Relaxed surfaces of Mn2B (Fddd)

Miller indices refer to the conventional cell with roughly a = 4.1 Å, b = 7.1 Å, c = 14.3 Å. A slab's termination, or an adsorbate's site, needn't be the most stable one. Unless it was free, the lattice is the bulk crystal's, which may come from another functional.

A (010) slab with Mn24 beyond the crystal's formula (16 B and 56 Mn atoms, net moment 10.2 μB), relaxed in r2SCAN:
72
Lattice="7.5718 0 0 -2.2762 7.9849 0 0 0 27.0087" pbc="T T F"
Mn 0.563 2.84 6.887
Mn 0.372 7.122 6.89
Mn 6.757 0.727 8.203
Mn 4.024 1.26 8.202
Mn 1.605 0.988 8.31
Mn 0.471 4.983 8.35
Mn 2.967 3.905 8.511
Mn 5.547 6.074 8.512
Mn 5.846 3.228 8.755
Mn 2.662 6.74 8.753
Mn 0.853 2.884 9.565
Mn 0.089 7.083 9.57
Mn 5.39 0.991 10.285
Mn 4.257 4.986 10.286
Mn 0.414 0.574 10.673
Mn 2.8 1.409 10.675
Mn -0.714 4.692 10.682
Mn 1.655 5.277 10.683
B 2.73 3.481 10.841
B -1.791 6.489 10.844
B 6.798 2.486 10.879
B 1.711 7.479 10.887
Mn 4.79 3.003 11.374
Mn 3.716 6.965 11.377
Mn 1.007 2.964 11.98
Mn -0.072 7.004 11.985
B 3.06 2.52 12.515
B 6.564 3.47 12.51
B 1.947 6.499 12.517
B -2.123 7.457 12.515
Mn 4.242 0.686 12.627
Mn 6.537 1.295 12.617
Mn 3.112 4.686 12.622
Mn 5.405 5.295 12.627
Mn 0.472 4.984 13.146
Mn 1.61 0.996 13.173
Mn 4.83 3 13.833
Mn 3.692 6.981 13.835
Mn -0.11 2.683 14.376
Mn 2.183 3.285 14.361
Mn -1.243 6.688 14.377
Mn 1.058 7.283 14.413
B 7.41 0.525 14.487
B 3.347 1.476 14.501
B -1.277 4.517 14.473
B 2.224 5.433 14.453
Mn 5.365 1.001 15.008
Mn 4.264 4.997 15.02
Mn 1.565 1.009 15.627
Mn 0.477 4.974 15.616
B 3.574 0.51 16.139
B 2.552 4.461 16.113
B -1.522 5.485 16.098
B 7.089 1.495 16.173
Mn 3.675 2.688 16.298
Mn 6.032 3.302 16.3
Mn 4.89 7.395 16.323
Mn 2.461 6.6 16.373
Mn 1.084 3.001 16.706
Mn -0.149 6.997 16.738
Mn 5.262 0.882 17.432
Mn 4.457 5.078 17.464
Mn 2.647 1.262 18.253
Mn -0.581 4.776 18.258
Mn -0.209 1.95 18.472
Mn 4.91 2.976 18.596
Mn 2.367 4.277 18.586
Mn 1.268 6.738 18.828
Mn 3.706 6.977 18.786
Mn -1.452 7.272 18.893
Mn 4.782 0.957 20.115
Mn 4.744 5.001 20.164

A (010) slab with Mn10 beyond the crystal's formula (10 B and 30 Mn atoms), relaxed in r2SCAN:
40
Lattice="4.1515 0 0 -2.0758 7.2818 0 0 0 27.6425" pbc="T T F"
Mn -0.623 2.886 7.038
Mn -1.489 5.487 7.549
Mn 1.642 0.614 8.206
Mn 1.438 3.126 8.35
Mn 0.548 5.409 8.928
Mn 3.636 1.776 9.488
Mn 2.605 4.225 10.148
Mn -1.525 6.653 10.129
B 0.522 3.625 10.288
B 0.518 7.259 10.272
Mn 1.559 1.8 10.788
Mn 0.537 5.472 11.423
B -0.502 7.278 11.949
Mn 3.65 0.654 12.006
Mn -0.543 2.999 12.007
B 1.539 3.624 11.991
Mn 2.596 5.453 12.603
Mn 1.561 1.808 13.227
B 2.58 3.644 13.816
Mn 0.506 4.27 13.826
Mn 0.506 6.652 13.816
B -1.572 7.278 13.827
Mn -0.515 1.832 14.415
Mn -1.555 5.469 15.039
Mn 1.533 0.641 15.636
Mn 1.574 2.985 15.635
B 3.615 0.016 15.651
B -0.502 3.643 15.691
Mn 0.537 5.45 16.219
Mn -0.518 1.84 16.855
B 2.6 0.014 17.355
B 0.518 3.663 17.369
Mn 2.627 4.268 17.511
Mn -1.544 6.697 17.495
Mn 1.558 1.864 18.156
Mn 0.555 5.508 18.714
Mn 3.509 0.512 19.296
Mn -0.439 3.026 19.436
Mn -1.479 5.443 20.096
Mn 1.448 0.774 20.607

A (010) slab with Mn14 beyond the crystal's formula (8 B and 30 Mn atoms), relaxed in r2SCAN:
38
Lattice="4.1515 0 0 -2.0758 7.2818 0 0 0 27.0087" pbc="T T F"
Mn 1.462 0.531 6.903
Mn 1.651 3.109 6.903
Mn 0.519 5.461 7.716
Mn -0.519 1.82 8.059
Mn 2.518 4.186 8.901
Mn -1.48 6.737 8.901
Mn 1.557 1.82 9.511
Mn 0.519 5.461 10.195
Mn 3.632 0.625 10.731
Mn -0.518 3.016 10.731
B 1.562 0.008 10.867
B 1.552 3.632 10.867
Mn -1.557 5.461 11.382
Mn 1.557 1.82 11.995
B 2.574 3.644 12.509
B -1.536 7.278 12.509
Mn 0.497 4.269 12.625
Mn 0.541 6.654 12.625
Mn -0.519 1.82 13.174
Mn -1.557 5.461 13.835
Mn 1.535 0.628 14.384
Mn 1.578 3.013 14.384
B 3.611 0.004 14.5
B -0.498 3.637 14.5
Mn 0.519 5.461 15.014
Mn -0.519 1.82 15.627
B 0.524 3.649 16.142
B 0.514 7.273 16.142
Mn 2.594 4.266 16.278
Mn -1.556 6.656 16.278
Mn 1.557 1.82 16.814
Mn 0.519 5.461 17.498
Mn 3.556 0.545 18.108
Mn -0.442 3.096 18.108
Mn -1.557 5.461 18.95
Mn 1.557 1.82 19.293
Mn 0.424 4.172 20.106
Mn 0.614 6.75 20.106

A (013) slab (20 B and 40 Mn atoms), relaxed in r2SCAN:
60
Lattice="4.1515 0 0 0 13.1171 0 0 0 23.3575" pbc="T T F"
Mn 2.603 2.948 7.196
Mn 1.548 9.507 7.196
B 3.707 6.194 7.272
B 0.445 12.753 7.272
Mn 2.547 0.195 7.401
Mn 1.604 6.753 7.401
Mn 0.594 4.53 7.797
Mn 3.558 11.089 7.797
Mn 0.499 1.77 7.88
B 2.685 4.952 7.877
Mn 3.653 8.328 7.88
B 1.466 11.51 7.877
B 1.464 3.193 9.217
B 2.688 9.751 9.217
Mn 3.626 6.296 9.385
Mn 0.525 12.855 9.385
Mn 2.611 1.405 9.606
Mn 1.541 7.964 9.606
Mn 3.584 3.636 9.683
Mn 0.568 10.194 9.683
Mn 1.575 5.278 9.936
Mn 2.577 11.837 9.936
B 0.527 1.823 10.101
B 3.624 8.381 10.101
B 3.589 0.207 11.226
B 0.562 6.765 11.226
Mn 1.522 3.303 11.384
Mn 2.629 9.862 11.384
Mn 1.543 0.637 11.695
Mn 3.619 4.931 11.663
Mn 2.608 7.196 11.695
Mn 0.532 11.49 11.663
Mn 3.598 2.265 11.973
Mn 0.553 8.824 11.973
B 1.514 5.362 12.132
B 2.638 11.921 12.132
B 2.603 3.746 13.256
B 1.549 10.305 13.256
Mn 3.651 0.291 13.422
Mn 0.501 6.849 13.422
Mn 1.508 1.934 13.674
Mn 2.644 8.492 13.674
Mn 0.535 4.164 13.752
Mn 3.617 10.723 13.752
Mn 2.601 5.831 13.973
Mn 1.55 12.39 13.973
B 3.54 2.376 14.14
B 0.612 8.935 14.14
B 0.609 0.617 15.481
Mn 2.575 3.799 15.477
B 3.542 7.176 15.481
Mn 1.577 10.358 15.477
Mn 2.669 1.038 15.56
Mn 1.482 7.597 15.56
Mn 0.472 5.374 15.958
Mn 3.68 11.933 15.958
B 2.52 5.933 16.085
B 1.631 12.492 16.085
Mn 0.528 2.621 16.162
Mn 3.624 9.18 16.162

A (013) slab with C added as an adsorbate (40 B, 1 C and 80 Mn atoms, net moment 9.8 μB), relaxed in r2SCAN with the first 64 atoms held:
121
Lattice="8.303 0 0 0 13.1171 0 0 0 23.3575" pbc="T T F"
Mn 2.603 2.948 5.946
Mn 6.755 2.948 5.946
Mn 1.548 9.507 5.946
Mn 5.7 9.507 5.946
B 3.707 6.194 6.022
B 7.858 6.194 6.022
B 0.445 12.753 6.022
B 4.596 12.753 6.022
Mn 2.547 0.195 6.151
Mn 6.699 0.195 6.151
Mn 1.604 6.753 6.151
Mn 5.756 6.753 6.151
Mn 0.594 4.53 6.547
Mn 4.745 4.53 6.547
Mn 3.558 11.089 6.547
Mn 7.709 11.089 6.547
Mn 0.499 1.77 6.63
Mn 4.65 1.77 6.63
B 2.685 4.952 6.627
B 6.837 4.952 6.627
Mn 3.653 8.328 6.63
Mn 7.804 8.328 6.63
B 1.466 11.51 6.627
B 5.618 11.51 6.627
B 1.464 3.193 7.967
B 5.615 3.193 7.967
B 2.688 9.751 7.967
B 6.839 9.751 7.967
Mn 3.626 6.296 8.135
Mn 7.778 6.296 8.135
Mn 0.525 12.855 8.135
Mn 4.677 12.855 8.135
Mn 2.611 1.405 8.356
Mn 6.762 1.405 8.356
Mn 3.584 3.636 8.433
Mn 7.735 3.636 8.433
Mn 1.541 7.964 8.356
Mn 5.692 7.964 8.356
Mn 0.568 10.194 8.433
Mn 4.719 10.194 8.433
Mn 1.575 5.278 8.686
Mn 5.726 5.278 8.686
Mn 2.577 11.837 8.686
Mn 6.728 11.837 8.686
B 0.527 1.823 8.851
B 4.679 1.823 8.851
B 3.624 8.381 8.851
B 7.776 8.381 8.851
B 3.589 0.207 9.976
B 7.741 0.207 9.976
B 0.562 6.765 9.976
B 4.714 6.765 9.976
Mn 1.522 3.303 10.134
Mn 5.674 3.303 10.134
Mn 2.629 9.862 10.134
Mn 6.781 9.862 10.134
Mn 1.543 0.637 10.445
Mn 5.695 0.637 10.445
Mn 3.619 4.931 10.413
Mn 7.771 4.931 10.413
Mn 2.608 7.196 10.445
Mn 6.76 7.196 10.445
Mn 0.532 11.49 10.413
Mn 4.684 11.49 10.413
Mn 3.602 2.273 10.721
Mn 7.751 2.265 10.718
Mn 0.546 8.818 10.735
Mn 4.699 8.821 10.727
B 1.515 5.356 10.876
B 5.663 5.36 10.88
B 2.639 11.914 10.874
B 6.793 11.923 10.875
B 6.764 3.75 12.015
B 2.587 3.766 12.002
B 1.551 10.305 11.996
B 5.704 10.304 11.992
Mn 3.647 0.301 12.134
Mn 7.817 0.284 12.164
Mn 0.5 6.837 12.166
Mn 4.648 6.854 12.167
Mn 1.513 1.904 12.405
Mn 5.665 1.931 12.439
Mn 2.627 8.49 12.436
Mn 6.786 8.495 12.428
Mn 0.516 4.123 12.493
Mn 4.686 4.157 12.535
Mn 3.628 10.712 12.486
Mn 7.774 10.731 12.501
Mn 6.735 5.846 12.728
Mn 2.595 5.853 12.72
Mn 1.599 12.368 12.703
Mn 5.699 12.394 12.697
B 7.677 2.341 12.881
B 3.514 2.398 12.905
B 0.607 8.94 12.917
B 4.775 8.946 12.904
B 0.646 0.577 14.024
B 4.755 0.629 14.181
Mn 2.501 3.832 14.221
Mn 6.847 3.834 14.237
B 3.546 7.229 14.193
B 7.686 7.271 14.156
Mn 1.561 10.422 14.198
Mn 5.73 10.443 14.192
Mn 2.687 1.148 14.449
Mn 3.663 12.013 14.418
Mn 6.809 1.104 14.475
C 0.522 3.667 14.495
Mn 5.639 7.739 14.486
Mn 1.52 7.789 14.538
Mn 0.503 5.551 14.629
Mn 4.664 5.417 14.683
Mn 7.81 11.984 14.717
B 2.571 5.951 14.813
B 6.772 5.959 14.823
B 1.638 12.478 14.81
Mn 4.693 2.687 14.934
Mn 3.626 9.336 14.915
Mn 7.749 9.282 14.948
B 5.639 12.453 14.86
Mn 0.646 2.103 15.573

A (013) slab (40 B and 80 Mn atoms, net moment 9.4 μB), relaxed in r2SCAN with the first 64 atoms held:
120
Lattice="8.303 0 0 0 13.1171 0 0 0 23.3575" pbc="T T F"
Mn 2.603 2.948 5.946
Mn 6.755 2.948 5.946
Mn 1.548 9.507 5.946
Mn 5.7 9.507 5.946
B 3.707 6.194 6.022
B 7.858 6.194 6.022
B 0.445 12.753 6.022
B 4.596 12.753 6.022
Mn 2.547 0.195 6.151
Mn 6.699 0.195 6.151
Mn 1.604 6.753 6.151
Mn 5.756 6.753 6.151
Mn 0.594 4.53 6.547
Mn 4.745 4.53 6.547
Mn 3.558 11.089 6.547
Mn 7.709 11.089 6.547
Mn 0.499 1.77 6.63
Mn 4.65 1.77 6.63
B 2.685 4.952 6.627
B 6.837 4.952 6.627
Mn 3.653 8.328 6.63
Mn 7.804 8.328 6.63
B 1.466 11.51 6.627
B 5.618 11.51 6.627
B 1.464 3.193 7.967
B 5.615 3.193 7.967
B 2.688 9.751 7.967
B 6.839 9.751 7.967
Mn 3.626 6.296 8.135
Mn 7.778 6.296 8.135
Mn 0.525 12.855 8.135
Mn 4.677 12.855 8.135
Mn 2.611 1.405 8.356
Mn 6.762 1.405 8.356
Mn 3.584 3.636 8.433
Mn 7.735 3.636 8.433
Mn 1.541 7.964 8.356
Mn 5.692 7.964 8.356
Mn 0.568 10.194 8.433
Mn 4.719 10.194 8.433
Mn 1.575 5.278 8.686
Mn 5.726 5.278 8.686
Mn 2.577 11.837 8.686
Mn 6.728 11.837 8.686
B 0.527 1.823 8.851
B 4.679 1.823 8.851
B 3.624 8.381 8.851
B 7.776 8.381 8.851
B 3.589 0.207 9.976
B 7.741 0.207 9.976
B 0.562 6.765 9.976
B 4.714 6.765 9.976
Mn 1.522 3.303 10.134
Mn 5.674 3.303 10.134
Mn 2.629 9.862 10.134
Mn 6.781 9.862 10.134
Mn 1.543 0.637 10.445
Mn 5.695 0.637 10.445
Mn 3.619 4.931 10.413
Mn 7.771 4.931 10.413
Mn 2.608 7.196 10.445
Mn 6.76 7.196 10.445
Mn 0.532 11.49 10.413
Mn 4.684 11.49 10.413
Mn 3.602 2.27 10.728
Mn 7.756 2.261 10.731
Mn 0.549 8.821 10.726
Mn 4.703 8.821 10.727
B 1.514 5.36 10.876
B 5.665 5.36 10.873
B 2.631 11.909 10.882
B 6.796 11.923 10.882
B 6.751 3.75 12
B 2.602 3.757 12.007
B 1.558 10.315 11.993
B 5.708 10.303 12.001
Mn 3.647 0.298 12.14
Mn 7.828 0.282 12.173
Mn 0.488 6.843 12.159
Mn 4.647 6.847 12.159
Mn 1.528 1.929 12.44
Mn 5.665 1.929 12.434
Mn 2.636 8.487 12.425
Mn 6.786 8.487 12.428
Mn 0.533 4.159 12.509
Mn 4.68 4.164 12.498
Mn 3.635 10.708 12.491
Mn 7.776 10.725 12.506
Mn 6.737 5.848 12.707
Mn 2.588 5.861 12.711
Mn 1.59 12.392 12.721
Mn 5.706 12.397 12.707
B 3.541 2.383 12.913
B 7.674 2.375 12.899
B 0.624 8.934 12.896
B 4.771 8.935 12.912
B 0.639 0.581 14.22
B 4.742 0.636 14.189
Mn 6.743 3.847 14.194
Mn 2.603 3.869 14.212
B 3.548 7.236 14.184
B 7.697 7.188 14.168
Mn 1.564 10.397 14.192
Mn 5.728 10.434 14.207
Mn 6.816 1.101 14.445
Mn 3.668 12.009 14.405
Mn 2.663 1.18 14.54
Mn 1.492 7.699 14.461
Mn 5.652 7.722 14.49
Mn 4.664 5.418 14.617
Mn 0.517 5.393 14.691
Mn 7.808 11.945 14.741
B 2.608 5.943 14.816
B 6.734 5.914 14.802
B 1.665 12.439 14.816
Mn 0.531 2.663 14.903
Mn 4.714 2.694 14.929
Mn 7.769 9.23 14.93
Mn 3.616 9.324 14.933
B 5.638 12.465 14.868

A (013) slab with O added as an adsorbate (40 B, 80 Mn and 1 O atoms, net moment 5.7 μB), relaxed in r2SCAN with the first 64 atoms held:
121
Lattice="8.303 0 0 0 13.1171 0 0 0 23.3575" pbc="T T F"
Mn 2.603 2.948 5.946
Mn 6.755 2.948 5.946
Mn 1.548 9.507 5.946
Mn 5.7 9.507 5.946
B 3.707 6.194 6.022
B 7.858 6.194 6.022
B 0.445 12.753 6.022
B 4.596 12.753 6.022
Mn 2.547 0.195 6.151
Mn 6.699 0.195 6.151
Mn 1.604 6.753 6.151
Mn 5.756 6.753 6.151
Mn 0.594 4.53 6.547
Mn 4.745 4.53 6.547
Mn 3.558 11.089 6.547
Mn 7.709 11.089 6.547
Mn 0.499 1.77 6.63
Mn 4.65 1.77 6.63
B 2.685 4.952 6.627
B 6.837 4.952 6.627
Mn 3.653 8.328 6.63
Mn 7.804 8.328 6.63
B 1.466 11.51 6.627
B 5.618 11.51 6.627
B 1.464 3.193 7.967
B 5.615 3.193 7.967
B 2.688 9.751 7.967
B 6.839 9.751 7.967
Mn 3.626 6.296 8.135
Mn 7.778 6.296 8.135
Mn 0.525 12.855 8.135
Mn 4.677 12.855 8.135
Mn 2.611 1.405 8.356
Mn 6.762 1.405 8.356
Mn 3.584 3.636 8.433
Mn 7.735 3.636 8.433
Mn 1.541 7.964 8.356
Mn 5.692 7.964 8.356
Mn 0.568 10.194 8.433
Mn 4.719 10.194 8.433
Mn 1.575 5.278 8.686
Mn 5.726 5.278 8.686
Mn 2.577 11.837 8.686
Mn 6.728 11.837 8.686
B 0.527 1.823 8.851
B 4.679 1.823 8.851
B 3.624 8.381 8.851
B 7.776 8.381 8.851
B 3.589 0.207 9.976
B 7.741 0.207 9.976
B 0.562 6.765 9.976
B 4.714 6.765 9.976
Mn 1.522 3.303 10.134
Mn 5.674 3.303 10.134
Mn 2.629 9.862 10.134
Mn 6.781 9.862 10.134
Mn 1.543 0.637 10.445
Mn 5.695 0.637 10.445
Mn 3.619 4.931 10.413
Mn 7.771 4.931 10.413
Mn 2.608 7.196 10.445
Mn 6.76 7.196 10.445
Mn 0.532 11.49 10.413
Mn 4.684 11.49 10.413
Mn 3.604 2.265 10.727
Mn 7.755 2.266 10.739
Mn 0.551 8.826 10.727
Mn 4.702 8.824 10.723
B 1.514 5.361 10.877
B 5.651 5.374 10.876
B 2.64 11.92 10.869
B 6.788 11.91 10.878
B 2.603 3.757 11.995
B 1.545 10.312 12.004
B 5.704 10.322 11.992
B 6.757 3.729 12.053
Mn 0.501 6.847 12.15
Mn 3.664 0.283 12.155
Mn 7.809 0.277 12.158
Mn 4.641 6.861 12.177
Mn 1.516 1.925 12.428
Mn 5.675 1.92 12.43
Mn 2.622 8.494 12.422
Mn 6.796 8.494 12.42
Mn 0.53 4.181 12.517
Mn 4.699 4.166 12.525
Mn 3.614 10.726 12.493
Mn 7.776 10.721 12.5
Mn 6.75 5.835 12.704
Mn 2.593 5.853 12.707
Mn 1.569 12.4 12.702
Mn 5.717 12.399 12.707
B 3.527 2.373 12.894
B 7.69 2.378 12.926
B 0.612 8.931 12.905
B 4.763 8.954 12.873
B 0.609 0.623 14.125
B 7.663 7.216 14.118
B 4.755 0.617 14.175
Mn 2.589 3.84 14.18
B 3.532 7.178 14.236
Mn 1.545 10.404 14.212
Mn 5.718 10.376 14.199
Mn 6.744 3.871 14.33
Mn 5.595 7.647 14.307
Mn 2.665 1.119 14.447
Mn 6.792 1.139 14.478
Mn 1.472 7.679 14.456
Mn 4.611 5.396 14.701
Mn 3.638 11.937 14.686
Mn 7.789 11.95 14.65
B 2.531 5.902 14.81
B 6.614 6.022 14.777
B 1.556 12.478 14.81
B 5.712 12.459 14.805
Mn 0.612 2.616 14.909
Mn 4.67 2.674 14.898
Mn 0.418 5.4 14.873
Mn 3.617 9.214 14.9
Mn 7.746 9.211 14.926
O 7.942 3.891 15.786

A (013) slab with C added as an adsorbate (40 B, 1 C and 80 Mn atoms, net moment 6.2 μB), relaxed in r2SCAN with the first 64 atoms held:
121
Lattice="8.303 0 0 0 13.1171 0 0 0 23.3575" pbc="T T F"
Mn 2.603 2.948 5.946
Mn 6.755 2.948 5.946
Mn 1.548 9.507 5.946
Mn 5.7 9.507 5.946
B 3.707 6.194 6.022
B 7.858 6.194 6.022
B 0.445 12.753 6.022
B 4.596 12.753 6.022
Mn 2.547 0.195 6.151
Mn 6.699 0.195 6.151
Mn 1.604 6.753 6.151
Mn 5.756 6.753 6.151
Mn 0.594 4.53 6.547
Mn 4.745 4.53 6.547
Mn 3.558 11.089 6.547
Mn 7.709 11.089 6.547
Mn 0.499 1.77 6.63
Mn 4.65 1.77 6.63
B 2.685 4.952 6.627
B 6.837 4.952 6.627
Mn 3.653 8.328 6.63
Mn 7.804 8.328 6.63
B 1.466 11.51 6.627
B 5.618 11.51 6.627
B 1.464 3.193 7.967
B 5.615 3.193 7.967
B 2.688 9.751 7.967
B 6.839 9.751 7.967
Mn 3.626 6.296 8.135
Mn 7.778 6.296 8.135
Mn 0.525 12.855 8.135
Mn 4.677 12.855 8.135
Mn 2.611 1.405 8.356
Mn 6.762 1.405 8.356
Mn 3.584 3.636 8.433
Mn 7.735 3.636 8.433
Mn 1.541 7.964 8.356
Mn 5.692 7.964 8.356
Mn 0.568 10.194 8.433
Mn 4.719 10.194 8.433
Mn 1.575 5.278 8.686
Mn 5.726 5.278 8.686
Mn 2.577 11.837 8.686
Mn 6.728 11.837 8.686
B 0.527 1.823 8.851
B 4.679 1.823 8.851
B 3.624 8.381 8.851
B 7.776 8.381 8.851
B 3.589 0.207 9.976
B 7.741 0.207 9.976
B 0.562 6.765 9.976
B 4.714 6.765 9.976
Mn 1.522 3.303 10.134
Mn 5.674 3.303 10.134
Mn 2.629 9.862 10.134
Mn 6.781 9.862 10.134
Mn 1.543 0.637 10.445
Mn 5.695 0.637 10.445
Mn 3.619 4.931 10.413
Mn 7.771 4.931 10.413
Mn 2.608 7.196 10.445
Mn 6.76 7.196 10.445
Mn 0.532 11.49 10.413
Mn 4.684 11.49 10.413
Mn 3.601 2.266 10.73
Mn 7.753 2.265 10.729
Mn 0.553 8.825 10.732
Mn 4.699 8.823 10.709
B 1.518 5.353 10.875
B 5.657 5.365 10.874
B 2.639 11.922 10.871
B 6.791 11.916 10.876
B 2.598 3.755 12.007
B 6.753 3.752 12.006
B 1.542 10.3 12.029
B 5.687 10.313 11.988
Mn 3.656 0.291 12.16
Mn 7.815 0.288 12.159
Mn 0.512 6.844 12.151
Mn 4.642 6.851 12.175
Mn 1.515 1.927 12.434
Mn 5.672 1.934 12.422
Mn 2.625 8.494 12.442
Mn 6.794 8.481 12.388
Mn 0.53 4.16 12.502
Mn 4.682 4.171 12.517
Mn 3.608 10.723 12.51
Mn 7.77 10.7 12.512
Mn 6.747 5.844 12.697
Mn 2.591 5.854 12.724
Mn 1.564 12.394 12.717
Mn 5.715 12.424 12.692
B 4.753 8.926 12.843
B 3.525 2.38 12.907
B 7.68 2.382 12.91
B 0.584 8.896 12.958
B 7.713 7.248 14.06
Mn 5.702 10.421 14.14
B 0.607 0.635 14.197
B 4.752 0.63 14.174
Mn 2.584 3.86 14.208
Mn 6.768 3.875 14.215
B 3.588 7.207 14.195
Mn 1.558 10.377 14.26
Mn 5.666 7.687 14.376
Mn 2.662 1.135 14.465
Mn 6.808 1.151 14.473
Mn 1.523 7.721 14.537
Mn 7.792 11.945 14.624
Mn 0.509 5.419 14.671
Mn 4.691 5.418 14.697
Mn 3.64 11.932 14.684
B 2.616 5.921 14.812
B 6.738 5.998 14.793
B 5.718 12.447 14.769
B 1.556 12.481 14.827
Mn 0.547 2.684 14.948
Mn 4.697 2.691 14.922
Mn 3.715 9.198 14.964
Mn 7.655 9.188 15.031
C 5.646 9.091 15.494

A (013) slab (40 B and 80 Mn atoms, net moment 7.5 μB), relaxed in r2SCAN with the first 64 atoms held:
120
Lattice="8.303 0 0 0 13.1171 0 0 0 23.3575" pbc="T T F"
Mn 2.603 2.948 5.946
Mn 6.755 2.948 5.946
Mn 1.548 9.507 5.946
Mn 5.7 9.507 5.946
B 3.707 6.194 6.022
B 7.858 6.194 6.022
B 0.445 12.753 6.022
B 4.596 12.753 6.022
Mn 2.547 0.195 6.151
Mn 6.699 0.195 6.151
Mn 1.604 6.753 6.151
Mn 5.756 6.753 6.151
Mn 0.594 4.53 6.547
Mn 4.745 4.53 6.547
Mn 3.558 11.089 6.547
Mn 7.709 11.089 6.547
Mn 0.499 1.77 6.63
Mn 4.65 1.77 6.63
B 2.685 4.952 6.627
B 6.837 4.952 6.627
Mn 3.653 8.328 6.63
Mn 7.804 8.328 6.63
B 1.466 11.51 6.627
B 5.618 11.51 6.627
B 1.464 3.193 7.967
B 5.615 3.193 7.967
B 2.688 9.751 7.967
B 6.839 9.751 7.967
Mn 3.626 6.296 8.135
Mn 7.778 6.296 8.135
Mn 0.525 12.855 8.135
Mn 4.677 12.855 8.135
Mn 2.611 1.405 8.356
Mn 6.762 1.405 8.356
Mn 3.584 3.636 8.433
Mn 7.735 3.636 8.433
Mn 1.541 7.964 8.356
Mn 5.692 7.964 8.356
Mn 0.568 10.194 8.433
Mn 4.719 10.194 8.433
Mn 1.575 5.278 8.686
Mn 5.726 5.278 8.686
Mn 2.577 11.837 8.686
Mn 6.728 11.837 8.686
B 0.527 1.823 8.851
B 4.679 1.823 8.851
B 3.624 8.381 8.851
B 7.776 8.381 8.851
B 3.589 0.207 9.976
B 7.741 0.207 9.976
B 0.562 6.765 9.976
B 4.714 6.765 9.976
Mn 1.522 3.303 10.134
Mn 5.674 3.303 10.134
Mn 2.629 9.862 10.134
Mn 6.781 9.862 10.134
Mn 1.543 0.637 10.445
Mn 5.695 0.637 10.445
Mn 3.619 4.931 10.413
Mn 7.771 4.931 10.413
Mn 2.608 7.196 10.445
Mn 6.76 7.196 10.445
Mn 0.532 11.49 10.413
Mn 4.684 11.49 10.413
Mn 3.601 2.264 10.728
Mn 7.753 2.264 10.728
Mn 0.551 8.823 10.728
Mn 4.702 8.823 10.728
B 1.514 5.358 10.876
B 5.664 5.359 10.876
B 2.639 11.918 10.876
B 6.79 11.917 10.874
B 2.596 3.753 12.005
B 6.75 3.752 12.006
B 1.555 10.312 12.005
B 5.705 10.31 12.005
Mn 3.663 0.287 12.158
Mn 7.811 0.287 12.158
Mn 0.492 6.846 12.157
Mn 4.64 6.845 12.157
Mn 1.515 1.928 12.427
Mn 5.669 1.929 12.427
Mn 2.635 8.489 12.426
Mn 6.788 8.487 12.427
Mn 0.527 4.158 12.504
Mn 4.68 4.159 12.507
Mn 3.623 10.719 12.507
Mn 7.775 10.717 12.504
Mn 2.587 5.85 12.708
Mn 6.737 5.851 12.707
Mn 1.567 12.409 12.707
Mn 5.717 12.408 12.707
B 3.525 2.377 12.906
B 7.679 2.376 12.911
B 0.625 8.936 12.907
B 4.777 8.934 12.907
B 0.608 0.647 14.171
B 4.76 0.64 14.174
Mn 2.587 3.853 14.207
Mn 6.745 3.859 14.212
B 3.541 7.198 14.173
B 7.694 7.207 14.18
Mn 1.556 10.417 14.211
Mn 5.712 10.413 14.207
Mn 2.66 1.14 14.46
Mn 6.808 1.147 14.47
Mn 1.494 7.706 14.467
Mn 5.642 7.696 14.46
Mn 0.51 5.406 14.643
Mn 7.793 11.965 14.648
Mn 4.661 5.399 14.664
Mn 3.64 11.958 14.671
B 2.587 5.921 14.805
B 6.747 5.928 14.812
B 1.556 12.488 14.813
B 5.715 12.479 14.807
Mn 4.689 2.682 14.941
Mn 3.613 9.24 14.942
Mn 7.759 9.248 14.947
Mn 0.54 2.686 14.952
